Relaxed structures from a DFT study of interstitial H next to interstitial H in Ge (Fd-3m); at the measured lattice

They can include metastable forms, forms that only their symmetry keeps from distorting, and reference structures, such as a clean host or a free molecule. Many lattices were held, and may come from another functional. Learned potentials proposed many of the starting structures, and made any amorphous part.

A supercell with the defect (216 Ge and 2 H atoms), relaxed in r2SCAN:
218
Lattice="-16.9712 0.0001 0 -0.0001 16.9732 0 0 0 -16.9735" pbc="T T T"
Ge -16.263 0.7 -16.272
Ge -10.607 0.706 -16.266
Ge -4.951 0.707 -16.265
Ge -13.431 3.534 -16.271
Ge -7.779 3.535 -16.266
Ge -2.122 3.533 -16.27
Ge -16.262 6.364 -16.27
Ge -10.608 6.364 -16.268
Ge -4.954 6.365 -16.27
Ge -13.436 9.194 -16.266
Ge -7.785 9.195 -16.271
Ge -2.122 9.197 -16.27
Ge -16.264 12.022 -16.265
Ge -10.609 12.022 -16.266
Ge -4.952 12.028 -16.271
Ge -13.436 14.85 -16.266
Ge -7.78 14.852 -16.266
Ge -2.122 14.851 -16.267
Ge -12.019 2.122 -14.853
Ge -6.362 2.124 -14.851
Ge -0.706 2.112 -14.863
Ge -14.84 4.952 -14.862
Ge -9.194 4.951 -14.855
Ge -3.535 4.951 -14.862
Ge -12.019 7.78 -14.855
Ge -6.373 7.781 -14.862
Ge -0.705 7.782 -14.862
Ge -14.85 10.608 -14.851
Ge -9.194 10.61 -14.853
Ge -3.535 10.617 -14.861
Ge -12.021 13.438 -14.853
Ge -6.364 13.439 -14.853
Ge -0.706 13.439 -14.854
Ge -14.848 16.265 -14.853
Ge -9.192 16.267 -14.853
Ge -3.535 16.265 -14.854
Ge -16.242 3.511 -13.459
Ge -2.121 6.365 -13.455
Ge -4.972 9.214 -13.457
Ge -13.43 0.7 -13.438
Ge -7.779 0.707 -13.437
Ge -2.122 0.703 -13.44
Ge -10.607 3.535 -13.437
Ge -4.95 3.54 -13.437
Ge -13.432 6.364 -13.439
Ge -7.784 6.365 -13.44
Ge -16.264 9.189 -13.437
Ge -10.609 9.194 -13.437
Ge -13.437 12.022 -13.437
Ge -7.786 12.028 -13.438
Ge -2.123 12.025 -13.44
Ge -16.265 14.851 -13.437
Ge -10.608 14.851 -13.438
Ge -4.951 14.851 -13.437
Ge -0.674 4.927 -12.056
Ge -3.565 7.803 -12.054
Ge -14.838 2.113 -12.023
Ge -9.194 2.12 -12.024
Ge -3.539 2.116 -12.028
Ge -12.019 4.951 -12.025
Ge -6.373 4.951 -12.025
Ge -14.839 7.782 -12.024
Ge -9.194 7.781 -12.024
Ge -12.019 10.612 -12.024
Ge -6.373 10.618 -12.024
Ge -0.701 10.617 -12.029
Ge -14.847 13.44 -12.024
Ge -9.195 13.441 -12.024
Ge -3.535 13.438 -12.024
Ge -12.018 16.264 -12.024
Ge -6.365 16.266 -12.024
Ge -0.706 16.266 -12.024
H -2.071 5.999 -10.652
Ge -16.262 0.703 -10.608
Ge -10.608 0.704 -10.608
Ge -4.954 0.704 -10.607
Ge -13.432 3.533 -10.608
Ge -7.783 3.532 -10.608
Ge -2.123 3.516 -10.608
Ge -16.246 6.365 -10.609
Ge -10.608 6.364 -10.608
Ge -4.969 6.364 -10.608
H -2.18 6.736 -10.553
Ge -13.432 9.197 -10.607
Ge -7.784 9.197 -10.608
Ge -2.121 9.215 -10.609
Ge -16.261 12.025 -10.607
Ge -10.608 12.025 -10.608
Ge -4.954 12.025 -10.608
Ge -13.435 14.851 -10.608
Ge -7.781 14.851 -10.608
Ge -2.122 14.851 -10.608
Ge -12.019 2.12 -9.195
Ge -6.373 2.114 -9.194
Ge -0.702 2.116 -9.192
Ge -3.566 4.928 -9.164
Ge -14.839 4.951 -9.194
Ge -9.193 4.951 -9.194
Ge -12.019 7.781 -9.194
Ge -6.373 7.781 -9.195
Ge -0.676 7.803 -9.165
Ge -14.84 10.617 -9.194
Ge -9.194 10.612 -9.194
Ge -3.538 10.617 -9.191
Ge -12.018 13.441 -9.195
Ge -6.365 13.44 -9.195
Ge -0.706 13.439 -9.195
Ge -14.847 16.266 -9.194
Ge -9.195 16.264 -9.195
Ge -3.535 16.267 -9.195
Ge -13.436 0.707 -7.779
Ge -7.785 0.701 -7.778
Ge -2.122 0.704 -7.776
Ge -16.265 3.54 -7.78
Ge -10.608 3.535 -7.779
Ge -4.97 3.516 -7.76
Ge -13.432 6.365 -7.776
Ge -7.783 6.364 -7.776
Ge -2.122 6.363 -7.761
Ge -16.245 9.213 -7.758
Ge -10.607 9.194 -7.778
Ge -4.95 9.188 -7.78
Ge -13.431 12.028 -7.778
Ge -7.779 12.022 -7.779
Ge -2.121 12.025 -7.776
Ge -16.264 14.851 -7.779
Ge -10.608 14.851 -7.778
Ge -4.951 14.851 -7.779
Ge -14.85 2.125 -6.368
Ge -9.193 2.122 -6.366
Ge -3.535 2.114 -6.357
Ge -12.019 4.951 -6.364
Ge -6.372 4.951 -6.357
Ge -0.705 4.951 -6.356
Ge -14.84 7.781 -6.357
Ge -9.193 7.78 -6.364
Ge -3.534 7.781 -6.356
Ge -12.019 10.61 -6.365
Ge -6.361 10.607 -6.368
Ge -0.705 10.618 -6.356
Ge -14.848 13.439 -6.366
Ge -9.192 13.438 -6.366
Ge -3.535 13.44 -6.364
Ge -12.021 16.267 -6.366
Ge -6.364 16.266 -6.366
Ge -0.706 16.266 -6.365
Ge -16.264 0.707 -4.951
Ge -13.436 3.535 -4.951
Ge -7.779 9.194 -4.951
Ge -4.951 12.022 -4.951
Ge -13.436 14.852 -4.95
Ge -10.608 0.706 -4.95
Ge -4.952 0.701 -4.945
Ge -7.785 3.534 -4.945
Ge -2.122 3.532 -4.947
Ge -16.261 6.365 -4.946
Ge -10.608 6.364 -4.948
Ge -4.953 6.363 -4.947
Ge -13.43 9.195 -4.944
Ge -2.121 9.196 -4.946
Ge -16.263 12.028 -4.944
Ge -10.607 12.022 -4.95
Ge -7.78 14.85 -4.95
Ge -2.122 14.851 -4.949
Ge -12.021 2.122 -3.538
Ge -6.364 2.122 -3.536
Ge -0.706 2.12 -3.536
Ge -14.846 4.951 -3.536
Ge -9.195 4.952 -3.535
Ge -3.535 4.95 -3.536
Ge -12.018 7.78 -3.535
Ge -6.366 7.78 -3.536
Ge -0.705 7.781 -3.536
Ge -14.848 10.61 -3.535
Ge -9.192 10.609 -3.538
Ge -3.535 10.612 -3.536
Ge -12.02 13.438 -3.537
Ge -6.364 13.438 -3.538
Ge -0.706 13.441 -3.535
Ge -14.848 16.267 -3.538
Ge -9.192 16.267 -3.537
Ge -3.535 16.264 -3.535
Ge -13.436 0.706 -2.122
Ge -7.78 0.706 -2.121
Ge -2.122 0.704 -2.121
Ge -16.264 3.535 -2.122
Ge -10.608 3.534 -2.121
Ge -4.951 3.535 -2.121
Ge -13.434 6.364 -2.121
Ge -7.781 6.364 -2.121
Ge -2.122 6.364 -2.121
Ge -16.264 9.194 -2.12
Ge -10.608 9.194 -2.121
Ge -4.951 9.194 -2.122
Ge -13.436 12.023 -2.12
Ge -7.78 12.022 -2.122
Ge -2.122 12.024 -2.121
Ge -16.263 14.851 -2.121
Ge -10.608 14.851 -2.121
Ge -4.952 14.851 -2.121
Ge -14.848 2.122 -0.709
Ge -9.192 2.122 -0.708
Ge -3.535 2.12 -0.71
Ge -12.018 4.952 -0.711
Ge -6.366 4.951 -0.71
Ge -0.705 4.95 -0.71
Ge -14.846 7.78 -0.71
Ge -9.195 7.78 -0.711
Ge -3.535 7.781 -0.71
Ge -12.021 10.609 -0.708
Ge -6.364 10.61 -0.71
Ge -0.706 10.612 -0.71
Ge -14.849 13.438 -0.708
Ge -9.192 13.438 -0.708
Ge -3.535 13.441 -0.711
Ge -12.02 16.267 -0.708
Ge -6.364 16.267 -0.708
Ge -0.706 16.264 -0.711
